Relaxed point defects in Ta6V7 (R-3m)

Each is one defect in a periodic cell, named by the atoms that it adds and removes. Nearby atoms may have rearranged, and its site needn't be the most stable one. Unless it was free, the lattice is the bulk crystal's, which may come from another functional.

One interstitial Se atom (SeTa30V35), relaxed in r2SCAN with the lattice free:
66
Lattice="0.006 2.877 -9.395 0.0127 -11.6173 9.3612 -12.5314 1.4109 -18.7904" pbc="T T T"
V -12.465 2.783 -26.069
Ta -12.506 1.338 -23.477
Ta -12.494 -1.547 -22.186
Ta -10.03 2.809 -22.173
V -11.246 0.626 -20.857
Ta -12.492 -1.538 -19.28
V -9.996 -2.976 -18.777
V -12.479 1.37 -18.767
Ta -12.479 -4.432 -18.29
Ta -9.984 -0.079 -18.255
V -11.202 -6.63 -16.701
V -9.979 -4.443 -16.699
V -11.229 -2.243 -16.68
V -8.718 -2.243 -16.677
V -6.237 2.089 -16.666
V -7.474 -0.083 -16.648
Ta -12.419 -4.435 -15.382
Ta -9.982 -0.084 -15.345
Ta -12.434 -7.38 -14.058
Ta -9.99 -5.87 -14.133
Ta -9.966 -2.967 -14.061
Ta -7.422 -1.512 -14.058
Ta -7.57 1.434 -14.116
Ta -7.513 -4.362 -12.803
Ta -5.319 0.491 -12.652
V -12.502 -8.757 -11.486
V -11.251 -6.601 -11.48
V -8.776 -6.589 -11.497
V -9.994 -4.397 -11.48
V -8.754 -2.224 -11.469
V -6.198 -2.155 -11.486
V -7.602 -0.043 -11.41
V -3.663 2.206 -11.4
Ta -10 -8.783 -9.901
Ta -7.489 -4.373 -9.876
Ta -5.012 -0.004 -9.788
V -7.494 -1.499 -9.36
V -2.365 -1.426 -9.237
Ta -7.5 -7.316 -8.881
Ta -2.447 1.382 -8.865
Ta -5.034 -2.973 -8.754
V -4.968 -7.358 -7.38
V -3.68 -5.162 -7.389
V -8.754 -9.508 -7.324
V -6.241 -5.131 -7.339
V -2.444 -2.973 -7.291
V -3.742 -0.79 -7.225
V -1.179 -0.794 -7.222
Ta -7.518 -7.336 -6.013
Ta -4.962 -3 -5.884
Ta -5.02 -6.064 -5.004
Ta -2.238 -4.498 -5.017
Ta -4.989 -8.752 -4.759
Ta -2.508 -1.563 -4.61
V -4.141 -4.352 -3.552
Ta -2.422 -7.315 -3.432
V -4.995 -7.272 -2.174
V -1.203 -5.102 -2.138
V -2.543 -2.931 -2.101
V -1.23 -0.777 -2.076
V -6.35 -9.337 -2.033
Se -3.677 -5.319 -1.492
Ta -2.395 -7.375 -0.463
V -4.976 -8.731 -0.012
V -1.172 -8.051 2.029
Ta -2.419 -10.273 3.377
